Relaxed structures from a DFT study of these cases:
- a parallel bilayer of WSe2 in AbA BcB stacking; under a vertical pressure of 1 GPa, sites lettered from the bottom, anions in capitals
- a parallel bilayer of WSe2 midway between AbA BcB and AbA CaC stacking; under a vertical pressure of 1 GPa, sites lettered from the bottom, anions in capitals
- a parallel bilayer of WSe2 in AbA AbA stacking; under a vertical pressure of 1 GPa, sites lettered from the bottom, anions in capitals
- a parallel bilayer of WSe2 sliding from AbA BcB to AbA CaC stacking; under a vertical pressure of 1 GPa, sites lettered from the bottom, anions in capitals
- a parallel bilayer of WSe2 with its upper layer shifted 1/6 of the cell's long diagonal from AbA AbA stacking; under a vertical pressure of 1 GPa, sites lettered from the bottom, anions in capitals
- a parallel bilayer of WSe2 with its upper layer shifted 5/12 of the cell's long diagonal from AbA AbA stacking; under a vertical pressure of 1 GPa, sites lettered from the bottom, anions in capitals

They can include metastable forms, forms that only their symmetry keeps from distorting, and reference structures, such as a clean host or a free molecule. Many lattices were held, and may come from another functional.

A free-standing sheet (4 Se and 2 W atoms), relaxed in r2SCAN+rVV10 under a vertical pressure of 1 GPa:
6
Lattice="2.8606 -1.6516 0 2.8606 1.6516 0 0 0 24" pbc="T T F"
Se 0 0 6.811
W 1.907 0 8.475
Se 0 0 10.14
Se 0 0 13.86
W 1.907 0 15.525
Se 0 0 17.189

A free-standing sheet (4 Se and 2 W atoms), relaxed in r2SCAN+rVV10 with the layers' lateral shift held under a vertical pressure of 1 GPa:
6
Lattice="2.8606 -1.6516 0 2.8606 1.6516 0 0 0 24" pbc="T T F"
Se 0.004 0 6.932
W 1.908 0 8.596
Se 5.717 0 10.261
Se 0.958 0 13.739
W 2.86 0 15.404
Se 0.95 0 17.068

A free-standing sheet (4 Se and 2 W atoms), relaxed in r2SCAN+rVV10 under a vertical pressure of 1 GPa:
6
Lattice="2.8606 -1.6516 0 2.8606 1.6516 0 0 0 24" pbc="T T F"
Se 0 0 7.095
W 1.907 0 8.758
Se 0 0 10.424
Se 1.907 0 13.577
W 3.814 0 15.241
Se 1.907 0 16.905

A free-standing sheet (4 Se and 2 W atoms), relaxed in r2SCAN+rVV10 with the layers' lateral shift held under a vertical pressure of 1 GPa:
6
Lattice="2.8606 -1.6516 0 2.8606 1.6516 0 0 0 24" pbc="T T F"
Se 5.72 0 7.065
W 1.907 0 8.729
Se 0.002 0 10.394
Se 2.382 0 13.606
W 4.291 0 15.271
Se 2.385 0 16.935

A free-standing sheet (4 Se and 2 W atoms), relaxed in r2SCAN+rVV10 with the layers' lateral shift held under a vertical pressure of 1 GPa:
6
Lattice="2.8606 -1.6516 0 2.8606 1.6516 0 0 0 24" pbc="T T F"
Se 0 0 7.044
W 1.907 0 8.708
Se 0 0 10.373
Se 2.861 0 13.627
W 4.768 0 15.292
Se 2.86 0 16.956

A free-standing sheet (4 Se and 2 W atoms), relaxed in rev-vdW-DF2 under a vertical pressure of 1 GPa:
6
Lattice="2.857 -1.6495 0 2.857 1.6495 0 0 0 24" pbc="T T F"
Se 0 0 6.806
W 1.905 0 8.489
Se 0 0 10.174
Se 0 0 13.826
W 1.905 0 15.511
Se 0 0 17.194

A free-standing sheet (4 Se and 2 W atoms), relaxed in rev-vdW-DF2 with the layers' lateral shift held under a vertical pressure of 1 GPa:
6
Lattice="2.857 -1.6495 0 2.857 1.6495 0 0 0 24" pbc="T T F"
Se 0.004 0 6.925
W 1.905 0 8.608
Se 5.71 0 10.293
Se 0.957 0 13.707
W 2.857 0 15.392
Se 0.949 0 17.075

A free-standing sheet (4 Se and 2 W atoms), relaxed in rev-vdW-DF2 under a vertical pressure of 1 GPa:
6
Lattice="2.857 -1.6495 0 2.857 1.6495 0 0 0 24" pbc="T T F"
Se 0 0 7.1
W 1.905 0 8.782
Se 0 0 10.468
Se 1.905 0 13.533
W 3.809 0 15.217
Se 1.905 0 16.9

A free-standing sheet (4 Se and 2 W atoms), relaxed in rev-vdW-DF2 with the layers' lateral shift held under a vertical pressure of 1 GPa:
6
Lattice="2.857 -1.6495 0 2.857 1.6495 0 0 0 24" pbc="T T F"
Se 5.712 0 7.068
W 1.905 0 8.751
Se 0.002 0 10.437
Se 2.379 0 13.564
W 4.286 0 15.248
Se 2.382 0 16.932

A free-standing sheet (4 Se and 2 W atoms), relaxed in rev-vdW-DF2 with the layers' lateral shift held under a vertical pressure of 1 GPa:
6
Lattice="2.857 -1.6495 0 2.857 1.6495 0 0 0 24" pbc="T T F"
Se 0 0 7.045
W 1.905 0 8.727
Se 0 0 10.412
Se 2.857 0 13.588
W 4.762 0 15.273
Se 2.857 0 16.955

A free-standing sheet (4 Se and 2 W atoms), relaxed in optB86b-vdW under a vertical pressure of 1 GPa:
6
Lattice="2.855 -1.6483 0 2.855 1.6483 0 0 0 24" pbc="T T F"
Se 0 0 6.803
W 1.903 0 8.486
Se 0 0 10.172
Se 0 0 13.828
W 1.903 0 15.514
Se 0 0 17.197

A free-standing sheet (4 Se and 2 W atoms), relaxed in optB86b-vdW with the layers' lateral shift held under a vertical pressure of 1 GPa:
6
Lattice="2.855 -1.6483 0 2.855 1.6483 0 0 0 24" pbc="T T F"
Se 0.004 0 6.919
W 1.904 0 8.603
Se 5.706 0 10.289
Se 0.956 0 13.711
W 2.855 0 15.397
Se 0.948 0 17.081

A free-standing sheet (4 Se and 2 W atoms), relaxed in optB86b-vdW under a vertical pressure of 1 GPa:
6
Lattice="2.855 -1.6483 0 2.855 1.6483 0 0 0 24" pbc="T T F"
Se 0 0 7.093
W 1.903 0 8.776
Se 0 0 10.463
Se 1.903 0 13.538
W 3.807 0 15.223
Se 1.903 0 16.907

A free-standing sheet (4 Se and 2 W atoms), relaxed in optB86b-vdW with the layers' lateral shift held under a vertical pressure of 1 GPa:
6
Lattice="2.855 -1.6483 0 2.855 1.6483 0 0 0 24" pbc="T T F"
Se 5.708 0 7.062
W 1.903 0 8.745
Se 0.002 0 10.432
Se 2.378 0 13.569
W 4.283 0 15.254
Se 2.38 0 16.938

A free-standing sheet (4 Se and 2 W atoms), relaxed in optB86b-vdW with the layers' lateral shift held under a vertical pressure of 1 GPa:
6
Lattice="2.855 -1.6483 0 2.855 1.6483 0 0 0 24" pbc="T T F"
Se 0 0 7.038
W 1.903 0 8.722
Se 0 0 10.408
Se 2.855 0 13.592
W 4.758 0 15.278
Se 2.855 0 16.962

A free-standing sheet (4 Se and 2 W atoms), relaxed in LDA under a vertical pressure of 1 GPa:
6
Lattice="2.8167 -1.6262 0 2.8167 1.6262 0 0 0 24" pbc="T T F"
Se 0 0 6.845
W 1.878 0 8.513
Se 0 0 10.182
Se 0 0 13.818
W 1.878 0 15.487
Se 0 0 17.155

A free-standing sheet (4 Se and 2 W atoms), relaxed in LDA with the layers' lateral shift held under a vertical pressure of 1 GPa:
6
Lattice="2.8167 -1.6262 0 2.8167 1.6262 0 0 0 24" pbc="T T F"
Se 0.004 0 6.977
W 1.878 0 8.645
Se 5.629 0 10.315
Se 0.942 0 13.685
W 2.816 0 15.355
Se 0.936 0 17.023

A free-standing sheet (4 Se and 2 W atoms), relaxed in LDA under a vertical pressure of 1 GPa:
6
Lattice="2.8167 -1.6262 0 2.8167 1.6262 0 0 0 24" pbc="T T F"
Se 0 0 7.181
W 1.878 0 8.847
Se 0 0 10.519
Se 1.878 0 13.482
W 3.756 0 15.152
Se 1.878 0 16.819

A free-standing sheet (4 Se and 2 W atoms), relaxed in LDA with the layers' lateral shift held under a vertical pressure of 1 GPa:
6
Lattice="2.8167 -1.6262 0 2.8167 1.6262 0 0 0 24" pbc="T T F"
Se 5.631 0 7.145
W 1.878 0 8.812
Se 0.002 0 10.483
Se 2.346 0 13.518
W 4.225 0 15.187
Se 2.349 0 16.855

A free-standing sheet (4 Se and 2 W atoms), relaxed in LDA with the layers' lateral shift held under a vertical pressure of 1 GPa:
6
Lattice="2.8167 -1.6262 0 2.8167 1.6262 0 0 0 24" pbc="T T F"
Se 5.633 0 7.115
W 1.878 0 8.783
Se 0.001 0 10.453
Se 2.817 0 13.547
W 4.695 0 15.217
Se 2.816 0 16.885

A free-standing sheet (4 Se and 2 W atoms), relaxed in r2SCAN+rVV10 with the layers' lateral shift held under a vertical pressure of 1 GPa:
6
Lattice="2.8606 -1.6516 0 2.8606 1.6516 0 0 0 24" pbc="T T F"
Se 2.86 1.648 6.993
W 1.907 -0.001 8.657
Se 2.861 -1.647 10.322
Se 2.861 0.408 13.678
W 4.768 0.413 15.343
Se 2.86 0.417 17.007
